Relaxed structures from a DFT study of these cases:
- a full inhibitor layer of pivalic acid (bound by tBuCOOH + OH* → C5H9O2* + H2O) on amorphous HfO2 with 6.7 OH per nm²
- an inhibitor layer of pivalic acid (bound by tBuCOOH + OH* → C5H9O2* + H2O) on amorphous HfO2 with 6.7 OH per nm²

They can include metastable forms and reference structures, such as a clean host or a free molecule. Learned potentials proposed many of the starting structures, and made any amorphous part.

A slab (C15H38Hf28O66), relaxed in r2SCAN+rVV10 with the first 49 atoms held:
147
Lattice="11.0452 0 0 -0.3012 10.8186 0 0 0 32.5" pbc="T T F"
H 3.936 6.808 6
O 4.147 7.473 6.655
H 0.503 1.544 7.021
H 2.618 3.776 7.005
O 1.034 0.885 7.479
O 1.971 3.436 7.627
H 6.892 8.544 7.691
O 1.544 9.102 7.869
O 9.528 8.735 8.066
Hf 3.057 7.979 8.209
H 4.377 10.627 8.22
O 2.018 6.307 8.3
O 4.565 9.685 8.312
O 6.901 8.257 8.61
Hf -0.088 9.996 8.559
O 10.165 4.413 8.75
Hf 2.333 1.742 8.914
O 4.261 1.958 8.916
Hf 1.026 4.792 8.981
H 6.879 6.044 8.958
O 9.872 0.572 9.287
O 6.962 5.309 9.578
O 7.571 2.533 9.751
Hf 8.725 8.243 9.782
O 1.72 0.124 9.932
Hf 5.617 9.168 10.042
O 1.548 3.061 10.13
Hf 8.717 4.309 10.109
O 3.958 7.954 10.117
Hf 5.618 2.347 10.356
O 9.403 6.454 10.389
O 10.53 9.066 10.431
O 5.564 0.263 10.567
Hf 8.797 1.012 10.78
O 7.66 9.826 10.836
O 0.983 5.385 10.872
O 5.046 4.194 10.951
O 6.887 7.56 10.973
O 9.74 2.813 11.216
Hf 6.206 5.764 11.69
O 1.466 8.172 11.661
Hf 0.733 10.249 11.7
Hf -0.152 6.857 11.828
Hf 0.517 3.438 11.92
O 7.726 4.499 11.956
O 4.279 2.079 12.061
O 6.846 1.814 12.203
Hf 3.387 7.977 12.179
O 5.192 9.052 12.168
O 10.001 0.184 12.253
O 1.035 1.494 12.379
O 4.183 6.154 12.374
O 10.27 5.023 12.583
O 2.821 10.188 12.615
Hf 5.127 0.314 12.684
Hf 4.049 3.96 12.803
O 9.394 8.117 12.774
Hf 7.359 8.691 12.76
O 2.056 4.1 13.154
O 6.789 6.87 13.463
O 6.647 10.457 13.533
Hf 7.452 3.2 13.559
O 5.804 4.366 13.578
O 0.454 9.915 13.731
O 0.394 6.827 13.872
Hf 10.793 1.063 14.003
O -0.029 3.136 14.2
O 8.866 1.757 14.255
O 2.974 8.097 14.27
O 3.845 2.825 14.601
Hf 10.245 5.123 14.567
O 4.393 0.219 14.704
Hf 10.11 8.616 14.725
O 8.28 4.734 14.787
Hf 2.252 10.071 14.753
O 7.896 8.734 14.872
O 6.556 1.967 14.991
Hf 1.907 3.339 15.07
H 5.008 6.362 15.078
Hf 7.882 0.205 15.153
O 1.592 1.201 15.165
O 3.211 5.255 15.277
Hf 7.496 6.644 15.386
Hf 1.819 6.828 15.38
O 9.588 10.533 15.381
O 9.538 6.829 15.554
O 0.768 4.986 15.832
O 0.834 8.562 15.839
Hf 4.876 1.794 15.95
O 5.479 6.338 15.93
O 6.59 0.268 16.768
O 2.77 9.925 16.89
O 2.971 3.276 16.954
O 5.545 3.597 17.032
H 6.474 3.87 17.017
Hf 4.125 5.138 17.047
O 7.712 5.505 17.342
O 2.77 6.79 17.27
H 6.121 10.33 17.339
O 7.568 7.681 17.381
O 4.001 0.939 17.727
H 2.732 2.947 17.826
H 2.845 7.565 17.832
H 0.252 10.677 17.763
C 2.907 10.775 17.807
C 7.911 6.603 17.954
H 10.467 7.325 18.172
H 1.03 1.465 18.33
H 10.365 5.567 18.293
C 0.958 0.412 18.613
H 1.352 8.651 18.618
C 10.177 6.5 18.827
O 4.988 6.19 18.894
C 2.024 10.663 19.043
O 3.476 4.632 19.107
C 8.699 6.619 19.247
H 8.826 8.777 19.388
C 1.843 9.196 19.425
H 0.261 0.335 19.451
H 8.499 4.483 19.569
C 4.214 5.521 19.644
H 10.807 6.525 19.72
H 2.805 8.726 19.657
H 3.006 1.703 19.952
C 8.479 7.935 19.988
C 8.311 5.414 20.103
C 2.896 0.648 20.208
H 7.423 8.095 20.208
H 1.215 9.12 20.316
H 7.252 5.447 20.358
H 3.88 0.275 20.502
H 9.034 7.925 20.929
H 8.894 5.413 21.027
H 2.204 6.787 21.002
H 2.228 0.57 21.068
C 4.113 5.739 21.143
H 4.569 7.863 21.068
H 2.053 5.036 21.185
H 5.969 6.843 21.384
H 4.08 3.595 21.517
C 2.628 5.909 21.493
H 5.701 4.302 21.585
C 4.906 6.963 21.584
C 4.65 4.471 21.826
H 2.524 6.039 22.572
H 4.775 7.114 22.658
H 4.562 4.58 22.91
